Relaxed surfaces of SiGaSe2In (P3m1)

Miller indices refer to the conventional cell with roughly a = 3.9 Å, c = 19.7 Å. A slab's termination, or an adsorbate's site, needn't be the most stable one. Unless it was free, the lattice is the bulk crystal's, which may come from another functional.

A (0001) slab (2 Ga, 2 In, 4 Se and 2 Si atoms), relaxed in r2SCAN+rVV10 with the first 3 atoms held:
10
Lattice="3.8755 0 0 -1.9377 3.3563 0 0 0 30.7616" pbc="T T F"
Ga 0 2.238 13.802
Se 0 0 14.895
Se 0 2.238 18.118
Se 0 0 7.17
Ga 1.938 1.119 8.262
Si 1.938 1.119 10.655
Si 0 2.238 11.409
In 0 0 19.467
In 0 0 22.244
Se 0 2.238 23.592

A (11-20) slab (12 Ga, 12 In, 24 Se and 12 Si atoms), relaxed in r2SCAN+rVV10:
60
Lattice="6.7125 0 0 0 19.606 0 0 0 24.0287" pbc="T T F"
Se 5.771 7.183 6.772
Se 5.762 12.465 6.787
Si 1.186 19.332 6.967
Se 3.348 3.718 7.195
Se 3.232 15.82 7.21
In 3.674 8.428 7.302
In 3.663 11.233 7.321
Ga 1.279 17.051 7.664
Ga 5.311 2.678 7.828
Si 5.899 0.365 7.855
In 0.004 8.41 8.873
In 6.708 11.211 8.872
Se 2.253 7.051 8.988
Se 2.232 12.588 9.006
Si 2.084 0.394 9.104
Ga 2.228 2.791 9.119
Se 6.588 15.686 9.142
Ga 4.32 16.684 9.141
Se 0.047 4.006 9.236
Si 4.276 19.08 9.21
Se 5.618 7.154 10.974
In 3.323 8.42 11.024
In 3.307 11.211 11.023
Se 5.607 12.468 10.967
Si 1.026 19.176 11.049
Si 5.52 0.379 11.06
Ga 5.597 2.792 11.109
Se 3.363 3.882 11.051
Se 3.196 15.641 11.095
Ga 0.981 16.766 11.09
Ga 2.241 2.792 12.92
Se 6.553 15.641 12.933
Ga 4.337 16.766 12.939
Si 2.163 0.379 12.969
Se 0.007 3.882 12.978
In 6.679 8.42 13.005
In 6.663 11.211 13.006
Si 4.382 19.176 12.98
Se 2.262 7.154 13.055
Se 2.251 12.468 13.062
Se 3.403 4.006 14.792
Si 0.92 19.08 14.818
Si 5.44 0.394 14.925
Ga 5.585 2.791 14.91
Se 3.232 15.686 14.886
Ga 0.964 16.684 14.887
Se 5.609 7.051 15.041
Se 5.588 12.588 15.023
In 3.361 8.41 15.156
In 3.352 11.211 15.156
Si 2.543 0.365 16.174
Ga 1.955 2.678 16.201
Ga 4.636 17.051 16.364
In 0.318 8.428 16.727
In 0.307 11.233 16.708
Se 6.704 3.718 16.834
Se 6.589 15.82 16.818
Si 4.542 19.332 17.062
Se 2.406 12.465 17.242
Se 2.415 7.183 17.256

A (10-18) slab (12 Ga, 12 In, 24 Se and 12 Si atoms), relaxed in r2SCAN+rVV10 with the first 28 atoms held:
60
Lattice="3.8755 0 0 0 33.2465 0 0 0 28.891" pbc="T T F"
Se 1.938 11.99 11.523
Si 0 19.008 11.648
In 0 32.794 11.557
Ga 0 13.538 11.746
Si 1.938 17.66 11.699
In 1.938 3.896 11.821
Se 0 24.678 11.825
Se 0 28.385 13.108
Se 0 9.28 13.503
In 1.938 30.083 13.536
Se 0 3.788 13.57
Si 1.938 16.297 13.627
Ga 0 20.419 13.581
Ga 1.938 10.827 13.725
Si 0 14.949 13.678
In 0 1.186 13.801
Se 1.938 21.967 13.804
Se 1.938 25.675 15.087
Se 1.938 1.077 15.549
Se 1.938 6.569 15.482
In 0 27.373 15.516
Si 0 13.587 15.607
Ga 1.938 17.708 15.56
Ga 0 8.117 15.704
Si 1.938 12.239 15.658
Se 0 19.257 15.783
In 1.938 31.722 15.78
Se 0 22.964 17.066
Se 1.938 3.347 6.909
In 0 5.139 7.178
Se 1.938 17.356 7.65
Ga 0 18.716 8.317
Se 0 0.696 9.153
In 1.938 2.448 9.402
Se 0 14.615 9.518
Si 0 20.531 9.819
Si 1.938 21.8 9.784
In 0 5.879 9.907
Ga 1.938 16.116 9.875
Se 1.938 31.119 11.1
Se 1.938 6.647 11.487
Ga 1.938 23.325 11.662
Se 0 3.765 17.409
In 1.938 24.495 17.419
Ga 0 15.068 17.49
Se 0 31.539 17.548
Ga 1.938 5.119 17.624
Si 0 9.582 17.631
Si 1.938 10.919 17.586
Se 1.938 16.584 17.763
In 0 28.917 17.801
Si 1.938 6.715 19.45
Si 0 7.992 19.413
Ga 1.938 12.47 19.398
Se 1.938 28.627 19.543
Se 0 13.966 19.731
In 1.938 26.022 19.915
Ga 0 9.802 20.93
Se 0 25.149 21.244
Se 1.938 11.169 21.585

A (01-14) slab (16 Ga, 16 In, 32 Se and 16 Si atoms), relaxed in r2SCAN+rVV10 with the first 28 atoms held:
80
Lattice="7.751 0 0 0 23.7619 0 0 0 25.748" pbc="T T F"
Se 0 6.974 11.168
Se 3.875 6.974 11.168
Ga 0 22.734 11.223
Ga 3.875 22.734 11.223
Si 0 2.833 11.291
Si 3.875 2.833 11.291
In 1.938 12.641 11.355
In 5.813 12.641 11.355
Si 1.938 2.843 12.64
Si 5.813 2.843 12.64
In 0 16.829 12.555
In 3.875 16.829 12.555
Ga 1.938 6.704 12.709
Ga 5.813 6.704 12.709
Se 1.938 18.573 12.716
Se 5.813 18.573 12.716
Se 1.938 22.465 12.763
Se 5.813 22.465 12.763
Se 0 12.161 13.039
Se 3.875 12.161 13.039
Se 1.938 8.87 13.937
Se 5.813 8.87 13.937
Ga 1.938 0.868 13.992
Ga 5.813 0.868 13.992
Si 1.938 4.729 14.061
Si 5.813 4.729 14.061
In 0 14.537 14.124
In 3.875 14.537 14.124
Ga 1.938 2.875 6.825
Se 1.938 13.733 7.333
Se 5.813 13.734 7.327
Si 5.813 0.934 8.378
Se 5.813 4.896 8.419
In 3.878 12.181 8.443
In 7.749 12.181 8.443
Se 1.938 4.912 8.481
Si 1.938 0.871 8.616
Ga 1.938 22.26 8.761
Ga 5.813 22.346 8.788
Se 0.01 20.886 9.525
Se 3.865 20.886 9.525
Se 1.938 10.645 9.564
Se 5.813 10.641 9.559
In 1.938 14.917 9.753
In 5.813 14.913 9.752
Si 3.942 0.966 9.886
Si 7.684 0.966 9.886
Ga 3.953 4.796 9.906
Ga 7.674 4.796 9.906
Se -0.001 16.663 9.864
Se 3.876 16.663 9.864
Si 3.88 4.781 15.299
Si 7.747 4.781 15.299
In 5.813 18.812 15.346
In 1.938 18.816 15.36
Ga 3.889 8.582 15.511
Ga 7.738 8.582 15.511
Se 0.006 0.621 15.618
Se 3.87 0.621 15.618
Se 5.813 14.034 15.901
Se 1.938 14.14 15.857
Se 3.89 20.407 16.006
Se 7.736 20.407 16.006
Ga 5.813 11.504 16.354
Ga 3.944 2.861 16.625
Ga 7.682 2.861 16.625
Se 0.177 10.725 16.661
Se 3.698 10.725 16.661
Si 4.046 6.512 16.875
Si 7.581 6.512 16.875
In 1.938 16.56 16.946
In 5.813 16.629 17.059
Si 1.938 5.736 17.43
Se 1.938 3.49 18.125
Se 5.813 3.28 18.194
Si 5.813 5.797 18.413
Se 0.022 16.639 18.719
Se 3.854 16.639 18.719
In 0.282 19.551 18.783
In 3.594 19.551 18.783
